Relaxed structures: C2/c GdNbO4(110) on Pbcn AlTaO4(010)

2 cells of GdNbO4(110) on 3 of AlTaO4(010), with [1-10] along [10-1]; the film is strained by +3.0% and −0.9% in the plane and −0.7% along its normal. The learned potential PET-MAD placed the film on the substrate, for up to three pairs of terminations. DFT then relaxed up to 6 Å on each side of the interface, with the rest of the substrate held and the rest of the film rigid, and the same atoms of each slab alone.

The interface (24 Al, 16 Gd, 16 Nb, 160 O and 24 Ta atoms), relaxed in r2SCAN+rVV10:
240
Lattice="4.4625 4.7488 0 -8.925 4.7488 0 0 0 56" pbc="T T F"
O -1.179 2.503 7.484
O -7.744 4.622 7.484
O -3.282 4.622 7.484
O 1.18 4.622 7.484
O -5.641 7.251 7.484
O -1.179 7.251 7.484
Al 0 1.188 7.846
Al -4.462 5.936 7.846
Al 0 5.936 7.846
Ta -6.694 3.562 8.666
Ta -2.231 3.562 8.666
Ta 2.231 3.562 8.666
O -3.498 2.085 9.025
O 0.964 2.085 9.025
O -5.427 5.04 9.026
O -0.965 5.04 9.026
O 3.498 5.04 9.026
O -3.498 6.834 9.025
O -1.238 2.721 10.404
O -7.687 4.404 10.404
O -3.224 4.404 10.404
O 1.238 4.404 10.404
O -5.701 7.47 10.404
O -1.238 7.47 10.404
Ta -0.001 1.187 10.705
Ta -4.463 5.936 10.705
Ta -0.001 5.936 10.705
Al -6.694 3.561 11.772
Al -2.232 3.561 11.772
Al 2.231 3.561 11.772
O -3.273 2.017 11.91
O 1.19 2.018 11.91
O -5.65 5.104 11.912
O -1.188 5.104 11.912
O 3.275 5.104 11.912
O -3.273 6.766 11.91
O -1.193 2.737 13.19
O -7.732 4.386 13.19
O -3.27 4.386 13.19
O 1.193 4.386 13.19
O -5.655 7.486 13.19
O -1.193 7.486 13.19
Al -2.231 1.187 13.277
Al -6.694 5.936 13.277
Al -2.231 5.936 13.277
Ta -4.463 3.562 14.441
Ta 0 3.562 14.441
Ta -4.463 8.31 14.441
O -3.242 1.987 14.655
O 1.221 1.987 14.655
O -5.683 5.136 14.655
O -1.221 5.136 14.655
O 3.242 5.136 14.655
O -3.242 6.736 14.655
O -1.01 2.762 16.068
O -7.915 4.362 16.068
O -3.452 4.362 16.068
O 1.01 4.362 16.068
O -5.473 7.51 16.068
O -1.01 7.51 16.068
Ta -2.231 1.187 16.282
Ta -6.694 5.936 16.282
Ta -2.231 5.936 16.282
Al -4.463 3.562 17.446
Al 0 3.562 17.446
Al -4.463 8.31 17.446
O -3.424 2.011 17.533
O 1.039 2.011 17.533
O -5.501 5.112 17.533
O -1.039 5.112 17.533
O 3.424 5.112 17.533
O -3.424 6.76 17.533
O -1.039 2.737 18.819
O -7.886 4.386 18.819
O -3.424 4.386 18.819
O 1.039 4.386 18.819
O -5.501 7.486 18.819
O -1.039 7.486 18.819
Al 0 1.187 18.907
Al -4.463 5.936 18.907
Al 0 5.936 18.907
Ta -6.694 3.562 20.07
Ta -2.231 3.562 20.07
Ta 2.231 3.562 20.07
O -3.452 1.987 20.284
O 1.01 1.987 20.284
O -5.473 5.136 20.284
O -1.01 5.136 20.284
O 3.452 5.136 20.284
O -3.452 6.736 20.284
O -1.221 2.762 21.698
O -7.704 4.362 21.698
O -3.242 4.362 21.698
O 1.221 4.362 21.698
O -5.683 7.51 21.698
O -1.221 7.51 21.698
Ta 0 1.187 21.912
Ta -4.463 5.936 21.912
Ta 0 5.936 21.912
Al -6.694 3.562 23.075
Al -2.231 3.562 23.075
Al 2.231 3.562 23.075
O -3.27 2.011 23.163
O 1.193 2.011 23.163
O -5.655 5.112 23.163
O -1.193 5.112 23.163
O 3.27 5.112 23.163
O -3.27 6.76 23.163
O -1.191 2.743 24.435
O -7.737 4.377 24.455
O -3.28 4.387 24.459
O 1.193 4.386 24.452
Al 2.224 5.938 24.51
O -5.651 7.479 24.451
O -1.183 7.488 24.464
Al -6.706 5.932 24.573
Al -2.215 5.931 24.556
Ta 0.007 3.526 25.688
Ta -4.466 3.583 25.712
Ta -4.454 8.273 25.695
O -3.224 2.009 25.894
O 1.213 1.99 25.919
O -1.243 5.114 25.937
O 3.257 5.136 25.857
O -3.236 6.753 25.905
O -5.722 5.099 25.95
O -0.886 2.697 27.343
O -5.494 7.441 27.285
O -8.065 4.416 27.423
O -3.522 4.416 27.369
O 0.967 4.431 27.358
O -0.924 7.425 27.39
Ta 2.275 5.893 27.451
Ta -2.237 5.94 27.591
Ta -6.717 5.849 27.669
O -3.061 2.196 28.736
Al -4.42 3.492 28.698
Al -0.014 3.608 28.655
Al -4.724 8.254 28.672
O -5.603 4.93 28.825
O -1.234 4.969 28.764
O -3.338 6.972 28.836
O 1.286 2.235 28.891
O 3.245 5.055 28.879
O -5.545 7.582 30.245
O -4.264 3.178 30.488
O -0.136 3.399 30.463
Gd -1.833 1.761 30.684
Gd -3.652 6.59 31.023
Nb 1.648 2.863 31.157
O 0.291 1.04 31.306
O -6.899 3.719 31.343
O 1.889 4.639 31.749
O -1.599 5.832 31.672
Nb -5.231 3.343 32.072
O -4.4 5 32.378
O -2.228 2.95 32.608
O -4.453 7.844 32.804
Nb -8.196 4.812 32.875
O -6.979 6.792 32.88
Nb -1.621 4.671 33.123
O -0.321 7.037 33.597
O -6.558 4.335 33.842
O 0.044 4.317 33.9
O -0.43 0.94 34.087
Gd 1.636 5.999 34.199
Gd -5.061 6.116 34.25
O -2.7 5.634 34.293
O -1.929 3.083 35.408
Gd 0.428 2.642 35.451
Gd -1.748 7.41 35.455
O -4.127 7.855 35.491
O -4.683 4.429 35.9
O 2.01 4.429 35.9
O -6.378 6.529 36.198
O 0.316 6.529 36.198
Nb -3.003 3.918 36.704
Nb -5.234 8.666 36.704
O -0.037 0.861 36.962
O -2.268 5.61 36.962
O -6.796 3.71 37.455
O -0.102 3.71 37.455
Nb -6.047 5.396 37.718
Nb 0.646 5.396 37.718
O -2.673 2.787 38.225
O -4.904 7.536 38.225
O -4.37 4.887 38.528
O 2.324 4.887 38.528
Gd -0.589 1.92 38.976
O -7.134 6.251 38.958
O -0.44 6.251 38.958
Gd -2.82 6.669 38.976
Gd -3.988 3.24 40.197
Gd 2.705 3.24 40.197
O -6.37 3.667 40.206
O 0.324 3.667 40.206
O -0.207 0.275 40.651
O -2.438 5.024 40.651
O -1.901 2.375 40.949
O -4.132 7.124 40.949
Nb -7.452 4.512 41.455
Nb -0.758 4.512 41.455
O -6.717 6.205 41.714
O -0.023 6.205 41.714
O -4.551 4.305 42.207
O 2.143 4.305 42.207
Nb -1.571 1.242 42.469
Nb -3.802 5.991 42.469
O -0.428 3.382 42.976
O -2.659 8.131 42.976
O 0.106 0.733 43.279
O -2.125 5.481 43.279
O -2.674 2.101 43.682
Gd 1.655 2.499 43.714
O -4.905 6.85 43.682
Gd -0.576 7.248 43.714
Gd -1.73 3.868 44.893
O -4.085 4.229 44.934
O 2.609 4.229 44.934
Gd -3.962 8.617 44.893
O -6.874 5.544 45.258
O -0.181 5.544 45.258
O 0.312 2.966 45.728
O -1.92 7.715 45.728
Nb -5.248 5.07 46.111
Nb 1.446 5.07 46.111
O -2.327 2.077 46.351
O -4.558 6.826 46.351
O -0.021 0.178 47.008
O -2.252 4.926 47.008
Nb 0.519 1.976 47.379
Nb -1.712 6.725 47.379
O -4.971 4.089 47.679
O 1.722 4.089 47.679
Gd -2.912 3.12 48.108
O -6.722 6.333 48.101
O -0.029 6.333 48.101
Gd -5.144 7.869 48.108
O -0.753 2.499 48.597
O -2.984 7.247 48.597

The strained slab of C2/c GdNbO4(110) alone (16 Gd, 16 Nb and 64 O atoms), relaxed in r2SCAN+rVV10:
96
Lattice="4.4625 4.7488 0 -8.925 4.7488 0 0 0 32" pbc="T T F"
O -3.933 2.68 6.936
O -6.164 7.428 6.936
Gd -1.734 2.044 7.383
Gd -3.965 6.793 7.383
O -0.156 3.618 7.483
O -2.388 8.367 7.483
O 0.361 1.102 7.87
O -1.87 5.851 7.87
Nb -5.165 3.19 8.19
Nb 1.528 3.19 8.19
O -4.582 4.984 8.537
O 2.111 4.984 8.537
O -2.297 3.091 9.174
O -4.528 7.84 9.174
Nb -8.276 4.841 9.417
Nb -1.582 4.841 9.417
O 1.774 2.171 9.826
O -0.457 6.92 9.826
O -6.648 4.336 10.262
O 0.046 4.336 10.262
O -0.513 0.897 10.618
O -2.744 5.646 10.618
Gd -5.1 6.039 10.658
Gd 1.594 6.039 10.658
Gd 0.433 2.651 11.848
Gd -1.799 7.4 11.848
O -1.937 3.081 11.879
O -4.168 7.83 11.879
O -4.712 4.424 12.311
O 1.982 4.424 12.311
O -6.406 6.524 12.61
O 0.287 6.524 12.61
Nb -3.032 3.913 13.115
Nb 3.662 3.913 13.115
O -0.066 0.857 13.374
O -2.297 5.606 13.374
O -6.825 3.706 13.867
O -0.131 3.706 13.867
Nb -6.076 5.391 14.129
Nb 0.617 5.391 14.129
O -2.702 2.783 14.636
O -4.933 7.532 14.636
O -4.399 4.882 14.939
O 2.295 4.882 14.939
Gd -0.618 1.915 15.387
O -7.162 6.247 15.37
O -0.469 6.247 15.37
Gd -2.849 6.664 15.387
Gd -4.017 3.235 16.608
Gd 2.676 3.235 16.608
O -6.399 3.662 16.618
O 0.295 3.662 16.618
O -0.236 0.27 17.063
O -2.467 5.019 17.063
O -1.93 2.37 17.361
O -4.161 7.119 17.361
Nb -7.481 4.508 17.867
Nb -0.787 4.508 17.867
O -6.746 6.2 18.125
O -0.052 6.2 18.125
O -4.579 4.3 18.618
O 2.114 4.3 18.618
Nb -1.6 1.237 18.881
Nb -3.831 5.986 18.881
O -0.457 3.377 19.388
O -2.688 8.126 19.388
O 0.078 0.728 19.691
O -2.154 5.477 19.691
O -2.703 2.097 20.093
Gd 1.627 2.494 20.126
O -4.934 6.845 20.093
Gd -0.605 7.243 20.126
Gd -1.759 3.863 21.305
O -4.114 4.224 21.346
O 2.58 4.224 21.346
Gd -3.991 8.612 21.305
O -6.903 5.54 21.669
O -0.209 5.54 21.669
O 0.283 2.961 22.139
O -1.948 7.71 22.139
Nb -5.277 5.066 22.523
Nb 1.417 5.066 22.523
O -2.356 2.073 22.763
O -4.587 6.821 22.763
O -0.05 0.173 23.42
O -2.281 4.922 23.42
Nb 0.49 1.972 23.791
Nb -1.741 6.721 23.791
O -5 4.084 24.091
O 1.693 4.084 24.091
Gd -2.941 3.116 24.52
O -6.751 6.328 24.513
O -0.057 6.328 24.513
Gd -5.172 7.864 24.52
O -0.782 2.494 25.009
O -3.013 7.243 25.009
